Relaxed structures: I-42m Cu2HgGeS4(001) on Fd-3m Si(110)

2 cells of Cu2HgGeS4(001) on 3 of Si(110), with [010] along [001]; the film is strained by +4.9% and −1.1% in the plane and −2.5% along its normal. The learned potential PET-MAD placed the film on the substrate, for up to three pairs of terminations. DFT then relaxed up to 6 Å on each side of the interface, with the rest of the substrate held and the rest of the film rigid, and the same atoms of each slab alone.

The interface (20 Cu, 10 Ge, 6 H, 10 Hg, 40 S and 72 Si atoms), relaxed in r2SCAN+rVV10:
158
Lattice="0 5.431 0 -11.5209 0 0 0 0 61.44" pbc="T T F"
H -11.513 2.223 6.792
H -7.673 2.223 6.792
H -3.832 2.223 6.792
H -9.589 4.58 6.792
H -5.749 4.58 6.792
H -1.909 4.58 6.792
Si -9.593 0.02 8.007
Si -5.753 0.02 8.007
Si -1.913 0.02 8.007
Si -11.513 1.355 8.008
Si -7.672 1.355 8.008
Si -3.832 1.355 8.008
Si -11.515 2.723 9.908
Si -7.675 2.723 9.908
Si -3.834 2.723 9.908
Si -9.594 4.077 9.906
Si -5.754 4.077 9.906
Si -1.914 4.077 9.906
Si -9.599 0.004 11.821
Si -5.758 0.004 11.821
Si -1.918 0.004 11.821
Si -11.517 1.359 11.82
Si -7.677 1.359 11.82
Si -3.836 1.359 11.82
Si -7.681 2.716 13.735
Si -3.84 2.716 13.735
Si 0 2.716 13.735
Si -9.601 4.073 13.735
Si -5.76 4.073 13.735
Si -1.92 4.073 13.735
Si -9.601 0 15.655
Si -5.76 0 15.655
Si -1.92 0 15.655
Si -7.681 1.358 15.655
Si -3.84 1.358 15.655
Si 0 1.358 15.655
Si -7.681 2.716 17.575
Si -3.84 2.716 17.575
Si 0 2.716 17.575
Si -9.601 4.073 17.575
Si -5.76 4.073 17.575
Si -1.92 4.073 17.575
Si -9.601 0 19.495
Si -5.76 0 19.495
Si -1.92 0 19.495
Si -7.681 1.358 19.495
Si -3.84 1.358 19.495
Si 0 1.358 19.495
Si -7.681 2.716 21.415
Si -3.84 2.716 21.415
Si 0 2.716 21.415
Si -9.601 4.073 21.415
Si -5.76 4.073 21.415
Si -1.92 4.073 21.415
Si -9.601 0 23.335
Si -5.76 0 23.335
Si -1.92 0 23.335
Si -7.681 1.358 23.335
Si -3.84 1.358 23.335
Si 0 1.358 23.335
Si -7.691 2.72 25.239
Si -3.843 2.721 25.239
Si -5.77 4.051 25.225
Si -1.901 4.058 25.228
Si -11.504 2.711 25.296
Si -9.608 4.114 25.323
Si -3.877 1.27 27.109
Si -7.608 1.379 27.148
Si -1.907 5.428 27.119
Si -5.778 5.315 27.176
Si -9.571 0.106 27.262
Si -0.011 1.419 27.298
Si -4.02 2.752 28.895
Si -2.066 4.064 29.041
Si -7.657 2.578 29.138
Si -9.459 4.031 29.083
Si -0.006 2.908 29.215
Si -5.832 4.17 29.281
Cu -4.654 0.618 30.197
S -2.41 0.38 30.255
Cu -8.964 1.328 30.565
S -11.26 1.832 31.12
S -8.959 4.622 31.225
S -5.652 2.088 31.512
Ge -10.27 3.261 32.592
Hg -2.513 5.067 32.706
Ge -4.262 3.197 32.92
Hg -6.996 0.641 33.033
S -0.183 4.338 33.946
S -9.115 1.843 34.007
S -3.215 1.682 34.223
S -5.906 4.168 34.243
Cu -10.37 0.29 35.25
Cu -1.642 3.046 35.229
Cu -7.537 2.923 35.261
Cu -4.611 0.276 35.356
S -6.172 1.521 36.444
S -0.411 1.521 36.444
S -8.747 4.508 36.443
S -2.986 4.508 36.443
Ge -7.459 0.298 37.835
Ge -1.699 0.298 37.835
Hg -10.338 3.011 37.824
Hg -4.578 3.011 37.824
S -8.751 1.525 39.22
S -2.99 1.525 39.22
S -6.165 4.502 39.218
S -0.405 4.502 39.218
Cu -10.339 0.297 40.362
Cu -4.579 0.297 40.362
Cu -7.459 3.016 40.39
Cu -1.699 3.016 40.39
S -5.867 1.792 41.533
S -0.106 1.792 41.533
S -9.052 4.236 41.533
S -3.292 4.236 41.533
Hg -7.458 0.296 42.913
Hg -1.698 0.296 42.913
Ge -10.339 3.013 42.925
Ge -4.579 3.013 42.925
S -9.046 1.787 44.308
S -3.285 1.787 44.308
S -5.871 4.24 44.309
S -0.11 4.24 44.309
Cu -10.339 0.301 45.48
Cu -4.579 0.301 45.48
Cu -7.459 3.013 45.452
Cu -1.699 3.013 45.452
S -6.172 1.521 46.623
S -0.411 1.521 46.623
S -8.747 4.508 46.622
S -2.986 4.508 46.622
Ge -7.459 0.298 48.015
Ge -1.699 0.298 48.015
Hg -10.338 3.011 48.003
Hg -4.578 3.011 48.003
S -8.751 1.525 49.399
S -2.99 1.525 49.399
S -6.165 4.502 49.397
S -0.405 4.502 49.397
Cu -10.338 0.294 50.528
Cu -4.577 0.294 50.528
Cu -7.456 3.012 50.576
Cu -1.696 3.012 50.576
S -5.874 1.773 51.693
S -0.114 1.773 51.693
S -9.037 4.253 51.693
S -3.276 4.253 51.693
Ge -10.337 3.014 53.063
Ge -4.577 3.014 53.063
Hg -7.459 0.297 53.188
Hg -1.698 0.297 53.188
S -8.98 1.923 54.498
S -3.22 1.923 54.498
S -5.93 4.106 54.499
S -0.17 4.106 54.499
Cu -10.341 0.303 54.656
Cu -4.581 0.303 54.656

The strained slab of I-42m Cu2HgGeS4(001) alone (20 Cu, 10 Ge, 10 Hg and 40 S atoms), relaxed in r2SCAN+rVV10:
80
Lattice="0 5.431 0 -11.5209 0 0 0 0 38.4" pbc="T T F"
Cu -10.35 0.294 7.446
Cu -4.59 0.293 7.446
S -5.941 1.918 7.602
S -0.18 1.919 7.602
S -8.996 4.101 7.601
S -3.236 4.1 7.602
Hg -7.466 0.292 8.939
Hg -1.706 0.292 8.938
Ge -10.347 3.009 9.044
Ge -4.587 3.008 9.044
S -9.052 1.772 10.415
S -3.292 1.772 10.415
S -5.882 4.244 10.416
S -0.122 4.245 10.416
Cu -7.467 3.008 11.541
Cu -1.707 3.008 11.541
Cu -10.348 0.293 11.591
Cu -4.587 0.293 11.591
S -6.18 1.514 12.72
S -0.419 1.514 12.72
S -8.755 4.502 12.72
S -2.995 4.502 12.72
Ge -7.467 0.292 14.112
Ge -1.707 0.292 14.112
Hg -10.346 3.005 14.1
Hg -4.586 3.005 14.1
S -8.759 1.519 15.497
S -2.998 1.519 15.497
S -6.174 4.496 15.495
S -0.413 4.496 15.495
Cu -10.347 0.291 16.639
Cu -4.587 0.291 16.639
Cu -7.467 3.01 16.667
Cu -1.707 3.01 16.667
S -5.875 1.786 17.809
S -0.114 1.786 17.809
S -9.06 4.23 17.81
S -3.3 4.23 17.81
Hg -7.466 0.29 19.19
Hg -1.706 0.29 19.19
Ge -10.347 3.007 19.202
Ge -4.587 3.007 19.202
S -9.054 1.781 20.584
S -3.293 1.781 20.584
S -5.879 4.234 20.586
S -0.118 4.234 20.586
Cu -7.467 3.007 21.728
Cu -1.707 3.007 21.728
Cu -10.348 0.295 21.757
Cu -4.587 0.295 21.757
S -6.18 1.514 22.899
S -0.419 1.514 22.899
S -8.755 4.502 22.899
S -2.995 4.502 22.899
Ge -7.467 0.292 24.291
Ge -1.707 0.292 24.291
Hg -10.346 3.005 24.28
Hg -4.586 3.005 24.28
S -8.759 1.519 25.676
S -2.998 1.519 25.676
S -6.174 4.496 25.674
S -0.413 4.496 25.674
Cu -10.346 0.288 26.805
Cu -4.585 0.288 26.805
Cu -7.464 3.006 26.852
Cu -1.704 3.006 26.852
S -5.882 1.767 27.97
S -0.122 1.767 27.97
S -9.045 4.247 27.97
S -3.285 4.247 27.97
Ge -10.345 3.008 29.34
Ge -4.585 3.008 29.34
Hg -7.467 0.291 29.465
Hg -1.706 0.291 29.465
S -8.988 1.917 30.775
S -3.228 1.917 30.775
S -5.938 4.1 30.776
S -0.178 4.1 30.776
Cu -10.349 0.297 30.933
Cu -4.589 0.297 30.933
